Relaxed crystal structures

Na5GdMo4O16 (I41/a), relaxed in r2SCAN:
{"group": "I4_1/a", "origin": 2, "cell": {"a": 11.431, "c": 11.369}, "sites": [["Na", "4a", 0, 0.25, 0.125], ["Na", "16f", 0.1214, 0.0459, 0.8429], ["Gd", "4b", 0, 0.25, 0.625], ["Mo", "16f", 0.0944, 0.0686, 0.3611], ["O", "16f", 0.0297, 0.3983, 0.2746], ["O", "16f", 0.061, 0.3637, 0.7913], ["O", "16f", 0.0838, 0.4313, 0.562], ["O", "16f", 0.1803, 0.4657, 0.9821]]}

Na4MoO5 (P-1), relaxed in r2SCAN:
{"group": "P-1", "cell": {"a": 5.673, "b": 8.441, "c": 5.622, "alpha": 101.37, "beta": 102.38, "gamma": 109.11}, "sites": [["Mo", "2i", 0.224, 0.2067, 0.0944], ["Na", "2i", 0.8096, 0.2846, 0.4059], ["Na", "2i", 0.398, 0.3976, 0.6919], ["Na", "2i", 0.5937, 0.0992, 0.7901], ["Na", "1c", 0, 0.5, 0], ["Na", "1b", 0, 0, 0.5], ["O", "2i", 0.1663, 0.9725, 0.8895], ["O", "2i", 0.5401, 0.3227, 0.0559], ["O", "2i", 0.1804, 0.393, 0.2996], ["O", "2i", 0.3753, 0.1567, 0.3935], ["O", "2i", 0.0268, 0.2414, 0.8028]]}

Na16W5Mo3O32 (P-43m), relaxed in r2SCAN:
{"group": "P-43m", "cell": {"a": 9.081}, "sites": [["W", "1a", 0, 0, 0], ["Mo", "3c", 0, 0.5, 0.5], ["W", "4e", 0.2501, 0.2501, 0.2501], ["Na", "4e", 0.6247, 0.6247, 0.6247], ["Na", "12i", 0.1248, 0.1248, 0.6248], ["O", "4e", 0.8865, 0.8865, 0.8865], ["O", "12i", 0.3873, 0.3873, 0.8872], ["O", "4e", 0.3636, 0.3636, 0.3636], ["O", "12i", 0.8634, 0.8634, 0.3635]]}

Na4CaMoO6 (Fddd), relaxed in r2SCAN:
{"group": "Fddd", "origin": 2, "cell": {"a": 6.457, "b": 8.949, "c": 19.919}, "sites": [["Mo", "8a", 0.125, 0.125, 0.125], ["Ca", "8b", 0.125, 0.125, 0.625], ["Na", "16g", 0.125, 0.125, 0.2884], ["Na", "16g", 0.125, 0.625, 0.2902], ["O", "16f", 0.125, 0.3408, 0.125], ["O", "32h", 0.342, 0.1271, 0.1935]]}

Na5LuMo4O16 (I41/a), relaxed in r2SCAN:
{"group": "I4_1/a", "origin": 2, "cell": {"a": 11.319, "c": 11.278}, "sites": [["Na", "4a", 0, 0.25, 0.125], ["Na", "16f", 0.1196, 0.0454, 0.8446], ["Lu", "4b", 0, 0.25, 0.625], ["Mo", "16f", 0.0924, 0.0676, 0.3646], ["O", "16f", 0.0312, 0.3975, 0.2757], ["O", "16f", 0.0609, 0.3619, 0.7867], ["O", "16f", 0.0811, 0.4272, 0.5605], ["O", "16f", 0.1804, 0.4654, 0.9786]]}

Na4MgMo3O12 (Ia-3), relaxed in r2SCAN:
{"group": "Ia-3", "cell": {"a": 12.921}, "sites": [["Mg", "8a", 0, 0, 0], ["Na", "8b", 0.25, 0.25, 0.25], ["Na", "24d", 0.1319, 0, 0.25], ["Mo", "24d", 0.8833, 0, 0.25], ["O", "48e", 0.9667, 0.0508, 0.152], ["O", "48e", 0.1937, 0.3, 0.091]]}

Na3LiMo2O8 (P4332), relaxed in r2SCAN:
{"group": "P4_332", "cell": {"a": 8.912}, "sites": [["Li", "4b", 0.625, 0.625, 0.625], ["Na", "12d", 0.125, 0.3733, 0.8767], ["Mo", "8c", 0.0038, 0.0038, 0.0038], ["O", "8c", 0.361, 0.361, 0.361], ["O", "24e", 0.1394, 0.1241, 0.3616]]}

Na16WMo7O32 (P-43m), relaxed in r2SCAN:
{"group": "P-43m", "cell": {"a": 9.07}, "sites": [["W", "1a", 0, 0, 0], ["Mo", "3c", 0, 0.5, 0.5], ["Mo", "4e", 0.2501, 0.2501, 0.2501], ["Na", "4e", 0.625, 0.625, 0.625], ["Na", "12i", 0.1251, 0.1251, 0.625], ["O", "4e", 0.8864, 0.8864, 0.8864], ["O", "12i", 0.3871, 0.3871, 0.8871], ["O", "4e", 0.363, 0.363, 0.363], ["O", "12i", 0.8628, 0.8628, 0.3629]]}

Na16W5Mo3O32 (P-43m), relaxed in BEEF-vdW:
{"group": "P-43m", "cell": {"a": 9.258}, "sites": [["W", "1a", 0, 0, 0], ["Mo", "3c", 0, 0.5, 0.5], ["W", "4e", 0.2502, 0.2502, 0.2502], ["Na", "4e", 0.6247, 0.6247, 0.6247], ["Na", "12i", 0.1248, 0.1248, 0.6247], ["O", "4e", 0.8878, 0.8878, 0.8878], ["O", "12i", 0.3886, 0.3886, 0.8885], ["O", "4e", 0.3624, 0.3624, 0.3624], ["O", "12i", 0.8621, 0.8621, 0.3623]]}

Na16W5Mo3O32 (Cmm2), relaxed in r2SCAN:
{"group": "Cmm2", "cell": {"a": 12.842, "b": 12.842, "c": 9.081}, "sites": [["Mo", "2a", 0, 0, 0], ["Mo", "4d", 0.2499, 0, 0.2496], ["W", "2b", 0, 0.5, 0], ["W", "4c", 0.25, 0.25, 0.4994], ["W", "4e", 0, 0.2498, 0.7499], ["Na", "4d", 0.3749, 0, 0.6247], ["Na", "4d", 0.125, 0, 0.6247], ["Na", "8f", 0.3751, 0.2501, 0.1249], ["Na", "4e", 0, 0.125, 0.3744], ["Na", "4e", 0, 0.3749, 0.3745], ["Na", "8f", 0.2499, 0.1249, 0.8748], ["O", "4d", 0.1127, 0, 0.8871], ["O", "4e", 0, 0.1128, 0.1126], ["O", "4d", 0.3866, 0, 0.8864], ["O", "4e", 0, 0.3865, 0.1133], ["O", "8f", 0.3635, 0.25, 0.3861], ["O", "8f", 0.25, 0.3634, 0.613], ["O", "4d", 0.3626, 0, 0.3623], ["O", "4d", 0.1372, 0, 0.3624], ["O", "8f", 0.25, 0.1128, 0.1369], ["O", "8f", 0.1135, 0.25, 0.8633], ["O", "4e", 0, 0.3633, 0.6364], ["O", "4e", 0, 0.1365, 0.6362]]}

Na16W5Mo3O32 (P222), relaxed in r2SCAN:
{"group": "P222", "cell": {"a": 6.404, "b": 12.677, "c": 10.368}, "sites": [["W", "1a", 0, 0, 0], ["Mo", "1e", 0.5, 0.5, 0], ["Mo", "1f", 0.5, 0, 0.5], ["Mo", "1g", 0, 0.5, 0.5], ["W", "4u", 0.7506, 0.25, 0.2501], ["Na", "2q", 0, 0, 0.3209], ["Na", "2t", 0.5, 0.5, 0.3198], ["Na", "2r", 0.5, 0, 0.8194], ["Na", "2s", 0, 0.5, 0.8198], ["Na", "4u", 0.7498, 0.25, 0.5695], ["Na", "4u", 0.7494, 0.2501, 0.9301], ["O", "4u", 0.8423, 0.922, 0.1044], ["O", "4u", 0.3434, 0.4226, 0.1039], ["O", "4u", 0.3434, 0.9226, 0.6039], ["O", "4u", 0.8433, 0.4226, 0.6039], ["O", "4u", 0.9088, 0.3279, 0.146], ["O", "4u", 0.5934, 0.1718, 0.1456], ["O", "4u", 0.5917, 0.3277, 0.354], ["O", "4u", 0.9084, 0.1723, 0.3547]]}
